Relaxed surfaces of TaInF6 (R-3m)

Miller indices refer to the conventional cell with roughly a = 7.7 Å, c = 7.7 Å. A slab's termination, or an adsorbate's site, needn't be the most stable one. Unless it was free, the lattice is the bulk crystal's, which may come from another functional.

A (11-20) slab (18 F, 3 In and 3 Ta atoms), relaxed in r2SCAN:
24
Lattice="5.1684 0 0 -1.1401 6.7995 0 0 0 25.2757" pbc="T T F"
F 1.161 0.731 7.503
F 2.867 6.068 7.503
Ta 0 0 8.792
F 4.221 1.662 8.849
F -0.192 5.137 8.849
In 2.014 3.4 8.955
F 1.176 0.686 10.162
F 2.852 6.113 10.162
F 3.324 2.924 11.298
F 0.704 3.875 11.298
In 2.584 0 12.638
F 0.05 1.601 12.638
Ta -0.57 3.4 12.638
F 3.979 5.199 12.638
F 3.324 2.924 13.978
F 0.704 3.875 13.978
F 1.176 0.686 15.114
F 2.852 6.113 15.114
In 2.014 3.4 16.321
F 4.221 1.662 16.426
F -0.192 5.137 16.426
Ta 0 0 16.484
F 1.161 0.731 17.773
F 2.867 6.068 17.773

A (01-12) slab (24 F, 4 In and 4 Ta atoms), relaxed in r2SCAN:
32
Lattice="5.1684 0 0 0 7.7018 0 0 0 28.6026" pbc="T T F"
F 4.608 3.851 7.537
F 2.529 2.45 8.607
F 2.529 5.252 8.607
Ta 3.666 3.851 9.149
In 0.685 0 9.317
F 4.895 2.552 9.907
F 4.895 5.149 9.907
F 3.777 0 10.71
F 2.799 3.851 10.889
F 1.68 1.291 11.726
F 1.68 6.411 11.726
In 0.649 3.851 12.314
Ta 2.916 0 12.451
F 4.084 1.375 13.001
F 4.084 6.327 13.001
F 2.052 0 14.122
F 3.155 3.851 14.481
F 1.123 2.476 15.601
F 1.123 5.226 15.601
Ta 2.29 3.851 16.152
In 4.557 0 16.289
F 3.527 2.56 16.877
F 3.527 5.142 16.877
F 2.408 0 17.714
F 1.429 3.851 17.893
F 0.312 1.299 18.695
F 0.312 6.403 18.695
In 4.522 3.851 19.286
Ta 1.54 0 19.454
F 2.678 1.401 19.996
F 2.678 6.301 19.996
F 0.599 0 21.065

A (01-12) slab (36 F, 6 In and 6 Ta atoms), relaxed in r2SCAN:
48
Lattice="5.1684 0 0 0 7.7018 0 0 0 35.4021" pbc="T T F"
F 4.588 3.851 7.519
F 2.526 2.451 8.617
F 2.526 5.251 8.617
Ta 3.674 3.851 9.146
In 0.714 0 9.293
F 4.91 2.547 9.881
F 4.91 5.155 9.881
F 3.812 0 10.71
F 2.829 3.851 10.896
F 1.717 1.296 11.728
F 1.717 6.406 11.728
In 0.668 3.851 12.328
Ta 2.948 0 12.445
F 4.123 1.363 13.015
F 4.123 6.339 13.015
F 2.077 0 14.118
F 3.107 3.851 14.334
F 1.142 2.482 15.546
F 1.142 5.22 15.546
In 4.75 0 16.11
Ta 2.345 3.851 16.066
F 3.604 2.54 16.691
F 3.604 5.162 16.691
F 2.485 0 17.568
F 1.582 3.851 17.834
F 0.463 1.311 18.711
F 0.463 6.391 18.711
Ta 1.721 0 19.336
In 4.485 3.851 19.292
F 2.924 1.369 19.856
F 2.924 6.333 19.856
F 0.96 0 21.068
F 1.99 3.851 21.285
F 5.112 2.488 22.387
F 5.112 5.214 22.387
Ta 1.119 3.851 22.957
In 3.399 0 23.074
F 2.35 2.555 23.675
F 2.35 5.147 23.675
F 1.237 0 24.506
F 0.255 3.851 24.692
F 4.326 1.304 25.521
F 4.326 6.398 25.521
In 3.352 3.851 26.109
Ta 0.393 0 26.256
F 1.54 1.4 26.785
F 1.54 6.302 26.785
F 4.647 0 27.883

A (10-11) slab (36 F, 6 In and 6 Ta atoms), relaxed in r2SCAN with the first 18 atoms held:
48
Lattice="5.1684 0 0 1.1401 10.2738 0 0 0 30.1919" pbc="T T F"
In 2.014 3.524 12.547
In 2.584 8.661 12.547
F 2.793 0.649 13.783
F 4.785 2.433 13.783
F 3.363 5.786 13.783
F 5.355 7.57 13.783
F 0.666 5.03 14.639
F 1.236 10.167 14.639
Ta 4.028 1.274 15.096
Ta 4.598 6.41 15.096
F 2.793 2.654 15.552
F 3.363 7.791 15.552
F 3.272 0.114 16.409
F 5.264 1.898 16.409
F 3.842 5.251 16.409
F 5.834 7.035 16.409
In 1.444 4.16 17.645
In 2.014 9.297 17.645
In 2.918 8.21 7.804
F 4.246 5.198 8.206
F 0.205 1.334 8.556
F 1.373 6.411 8.801
F 4.27 10.179 8.996
F 1.569 9.169 9.553
F 4.168 7.358 9.728
Ta 5.102 5.64 9.821
Ta 4.6 0.522 10.049
F 0.797 3.97 9.981
F 3.676 2.045 10.642
F 3.651 5.016 10.878
F 0.915 0.932 11.186
F 0.836 6.232 11.396
F 5.079 9.709 11.493
F 4.118 3.112 18.699
F 3.192 6.589 18.796
F 1.973 1.615 19.005
F 5.546 7.805 19.314
F 4.381 0.502 19.55
Ta 3.457 2.025 20.143
F 3.232 8.851 20.211
Ta 4.095 7.181 20.37
F 5.028 5.463 20.464
F 2.46 3.652 20.639
F 4.927 2.642 21.196
F 2.656 6.41 21.391
F 2.683 1.213 21.636
F 4.951 7.623 21.986
In 1.111 4.611 22.388

A (10-11) slab (48 F, 8 In and 8 Ta atoms), relaxed in r2SCAN with the first 18 atoms held:
64
Lattice="5.1684 0 0 1.1401 10.2738 0 0 0 35.2892" pbc="T T F"
Ta 4.028 1.274 15.096
Ta 4.598 6.41 15.096
F 2.793 2.654 15.552
F 3.363 7.791 15.552
F 3.272 0.114 16.409
F 5.264 1.898 16.409
F 3.842 5.251 16.409
F 5.834 7.035 16.409
In 1.444 4.16 17.645
In 2.014 9.297 17.645
F 2.223 1.286 18.88
F 4.215 3.07 18.88
F 2.793 6.423 18.88
F 4.785 8.207 18.88
F 4.694 0.53 19.737
F 5.264 5.667 19.737
Ta 3.458 1.91 20.193
Ta 4.028 7.047 20.193
In 3.09 8.462 7.771
F 4.405 5.387 8.144
F 0.289 1.504 8.45
F 1.529 6.614 8.763
F 3.246 0.089 9.06
F 1.7 9.37 9.493
F 4.321 7.551 9.671
Ta 5.249 5.84 9.76
F 0.964 4.173 9.917
Ta 4.777 0.734 10.01
F 3.845 2.263 10.596
F 3.797 5.187 10.805
F 1.136 1.24 11.028
F 0.957 6.421 11.359
F 5.388 9.963 11.539
In 2.174 3.615 12.363
In 2.326 8.701 12.701
F 4.783 2.376 13.739
F 3.397 5.801 13.749
F 2.779 0.611 13.825
F 5.398 7.607 13.831
F 0.666 5.041 14.636
F 1.244 10.145 14.657
F 2.215 3.313 20.633
F 2.792 8.417 20.653
F 2.704 0.808 21.55
F 4.708 2.573 21.464
F 3.229 5.85 21.458
F 5.23 7.657 21.541
In 1.132 4.757 22.588
In 1.284 9.842 22.926
F 3.239 3.495 23.751
F 2.501 7.037 23.931
F 1.183 1.943 24.261
F 4.83 8.271 24.485
F 3.642 0.921 24.693
Ta 2.71 2.45 25.279
F 2.494 9.284 25.372
Ta 3.378 7.618 25.529
F 4.306 5.907 25.619
F 1.758 4.088 25.796
F 4.241 3.095 26.229
F 1.93 6.844 26.526
F 2.029 1.68 26.839
F 4.222 8.071 27.145
In 5.537 4.996 27.518

A (12-32) slab (30 F, 5 In and 5 Ta atoms), relaxed in r2SCAN with the first 18 atoms held:
40
Lattice="6.8945 0 0 -0.8546 9.2358 0 0 0 27.0671" pbc="T T F"
In 4.758 3.822 11.408
Ta 4.331 8.44 11.408
F 0.524 5.619 11.701
F 5.544 1.043 11.765
F 2.478 8.692 11.789
F 0.524 3.389 13.176
F 2.736 4.976 13.153
F 4.69 8.05 13.241
In 1.311 0.61 13.534
Ta 0.883 5.228 13.534
F 3.971 2.407 13.826
F 5.925 5.48 13.914
F 1.242 7.068 13.891
F 3.971 0.177 15.302
F 6.183 1.765 15.278
F 1.242 4.838 15.366
Ta 4.331 2.017 15.659
In 3.903 6.635 15.659
F 1.577 2.665 7.561
F 3.808 2.42 9.137
F 1.758 0.598 9.3
Ta 1.921 2.516 9.389
F 2.157 4.403 9.598
In 1.178 7.258 9.554
F 3.999 8.76 9.581
F 0.098 2.722 9.878
F 3.983 6.595 11.073
F -0.682 8.168 11.058
F 2.351 2.304 11.277
F -0.585 8.152 15.79
F 2.448 2.289 16.009
F 4.678 3.862 15.994
F 1.669 7.735 17.189
F 4.662 1.697 17.486
In 0.588 3.199 17.513
F -0.39 6.054 17.469
Ta -0.154 7.941 17.678
F 0.863 0.623 17.767
F 4.853 8.037 17.931
F 0.189 7.792 19.506

A (10-10) slab (30 F, 5 In and 5 Ta atoms), relaxed in r2SCAN with the first 14 atoms held:
40
Lattice="7.7018 0 0 0 7.9033 0 0 0 26.8808" pbc="T T F"
F 3.851 4.147 11.897
F 1.337 1.513 11.989
F 6.365 1.513 11.989
F 2.514 6.39 12.669
F 5.188 6.39 12.669
F 0 3.756 12.761
In 3.851 1.317 13.44
Ta 3.851 5.269 13.44
F 0 6.782 14.12
F 2.514 4.147 14.212
F 5.188 4.147 14.212
F 1.337 1.121 14.892
F 6.365 1.121 14.892
F 3.851 6.39 14.984
F 3.851 6.988 7.54
F 2.539 1.425 8.218
F 5.163 1.425 8.218
Ta 3.851 0.284 8.973
In 3.851 3.888 9.258
F 0 1.47 9.718
F 2.502 7.187 9.894
F 5.2 7.187 9.894
F 1.348 3.746 10.426
F 6.354 3.746 10.426
F 3.851 1.57 10.47
Ta 0 2.626 11.194
In 0 6.716 11.305
In 0 3.822 15.576
Ta 0 0.008 15.687
F 3.851 1.064 16.41
F 1.348 6.792 16.455
F 6.354 6.792 16.455
F 2.502 3.35 16.986
F 5.2 3.35 16.986
F 0 1.165 17.163
In 3.851 6.649 17.623
Ta 3.851 2.351 17.908
F 2.539 1.21 18.663
F 5.163 1.21 18.663
F 3.851 3.55 19.341

A (10-14) slab (36 F, 6 In and 6 Ta atoms), relaxed in r2SCAN with the first 22 atoms held:
48
Lattice="7.7018 0 0 0 9.2753 0 0 0 26.9611" pbc="T T F"
F 2.514 7.244 11.239
F 5.188 7.244 11.239
F 0 8.747 11.276
F 3.851 0.189 11.897
F 1.337 1.692 11.933
F 6.365 1.692 11.933
In 3.851 3.028 12.533
Ta 3.851 7.666 12.533
F 1.337 4.364 13.133
F 6.365 4.364 13.133
F 3.851 5.867 13.17
F 0 6.584 13.791
F 2.514 8.087 13.828
F 5.188 8.087 13.828
In 0 0.148 14.428
Ta 0 4.786 14.428
F 2.514 1.484 15.028
F 5.188 1.484 15.028
F 0 2.987 15.064
F 3.851 3.704 15.685
F 1.337 5.207 15.722
F 6.365 5.207 15.722
F 2.489 3.813 7.69
F 5.213 3.813 7.69
F 3.851 6.067 8.479
In 3.851 0.005 8.938
Ta 3.851 4.238 8.901
F 1.363 0.802 9.38
F 6.339 0.802 9.38
F 3.851 2.365 9.522
F 0 3.071 10.034
F 2.532 4.51 10.292
F 5.17 4.51 10.292
Ta 0 1.262 10.644
In 0 5.657 10.645
Ta 3.851 1.914 16.317
In 3.851 6.795 16.316
F 1.319 7.942 16.669
F 6.383 7.942 16.669
F 3.851 0.106 16.927
F 0 0.812 17.439
F 2.488 2.375 17.581
F 5.214 2.375 17.581
In 0 3.171 18.023
Ta 0 8.214 18.061
F 0 6.385 18.482
F 1.362 8.639 19.271
F 6.34 8.639 19.271

A (0001) slab (48 F, 8 In and 8 Ta atoms), relaxed in r2SCAN with the first 18 atoms held:
64
Lattice="7.7018 0 0 0 13.3399 0 0 0 25.4377" pbc="T T F"
Ta 0 0 11.402
Ta 3.851 6.67 11.402
F 0 1.544 12.523
F 2.514 5.898 12.523
F 5.188 5.898 12.523
F 3.851 8.214 12.523
F 1.337 12.568 12.523
F 6.365 12.568 12.523
In 0 4.447 12.719
In 3.851 11.117 12.719
F 3.851 0.68 12.915
F 2.514 2.995 12.915
F 5.188 2.995 12.915
F 0 7.35 12.915
F 1.337 9.665 12.915
F 6.365 9.665 12.915
Ta 3.851 2.223 14.036
Ta 0 8.893 14.036
F 3.851 10.516 6.918
F 1.374 4.684 7.547
F 6.328 4.684 7.547
In 0 13.268 7.644
F 2.521 12.615 8.006
F 5.181 12.615 8.006
F 0 2.422 8.069
Ta 3.851 11.35 8.594
Ta 0 4.237 8.734
F 2.477 10.212 9.24
F 5.225 10.212 9.24
F 0 5.986 9.507
F 1.318 3.701 10.048
F 6.383 3.701 10.048
In 0 8.641 10.045
In 3.851 2.544 10.11
F 1.327 0.762 10.264
F 6.375 0.762 10.264
F 3.851 5.081 10.328
F 2.482 7.439 10.328
F 5.22 7.439 10.328
F 0 11.805 10.257
F 3.851 12.232 10.314
F 0 3.331 15.123
F 1.369 8.124 15.11
F 6.333 8.124 15.11
F 0 10.482 15.109
F 2.524 1.462 15.174
F 5.178 1.462 15.174
F 3.851 3.759 15.181
In 0 13.019 15.328
In 3.851 6.923 15.393
F 2.533 11.863 15.389
F 5.169 11.863 15.389
F 3.851 9.577 15.931
F 1.374 5.351 16.198
F 6.328 5.351 16.198
Ta 3.851 11.326 16.703
Ta 0 4.213 16.844
F 1.33 2.949 17.432
F 6.372 2.949 17.432
F 3.851 13.141 17.369
In 3.851 2.296 17.794
F 2.477 10.879 17.89
F 5.225 10.879 17.89
F 0 5.047 18.52
